Relaxed structures: La3NOS2

In La3NOS2, every N atom was replaced by P or As. Each began in the structure of La3NOS2, and the atoms and the lattice relaxed within its symmetry.

La3NOS2 (C2/m), relaxed in PBEsol (VASP):
{"group": "C2/m", "cell": {"a": 15.655, "b": 4.042, "c": 9.931, "beta": 97.57}, "sites": [["La", "4i", 0.044, 0, 0.2711], ["La", "4i", 0.1156, 0.5, 0.953], ["La", "4i", 0.2031, 0, 0.6698], ["N", "4i", 0.1026, 0, 0.8121], ["O", "4i", 0.0333, 0.5, 0.1448], ["S", "4i", 0.1306, 0.5, 0.477], ["S", "4i", 0.2102, 0, 0.1556]]}

La3POS2 (C2/m), relaxed in PBEsol (VASP):
{"group": "C2/m", "cell": {"a": 18.318, "b": 4.093, "c": 10.178, "beta": 105.81}, "sites": [["La", "4i", 0.0679, 0, 0.2787], ["La", "4i", 0.0969, 0.5, 0.9594], ["La", "4i", 0.2177, 0, 0.6718], ["O", "4i", 0.038, 0.5, 0.1452], ["P", "4i", 0.0903, 0, 0.7666], ["S", "4i", 0.1584, 0.5, 0.4674], ["S", "4i", 0.1949, 0, 0.1546]]}

La3AsOS2 (C2/m), relaxed in PBEsol (VASP):
{"group": "C2/m", "cell": {"a": 20.02, "b": 4.163, "c": 8.351, "beta": 102.66}, "sites": [["As", "4i", 0.0742, 0, 0.6816], ["La", "4i", 0.0751, 0, 0.3295], ["La", "4i", 0.0801, 0.5, 0.9258], ["La", "4i", 0.2277, 0, 0.7249], ["O", "4i", 0.04, 0.5, 0.169], ["S", "4i", 0.1777, 0.5, 0.4833], ["S", "4i", 0.184, 0, 0.0946]]}
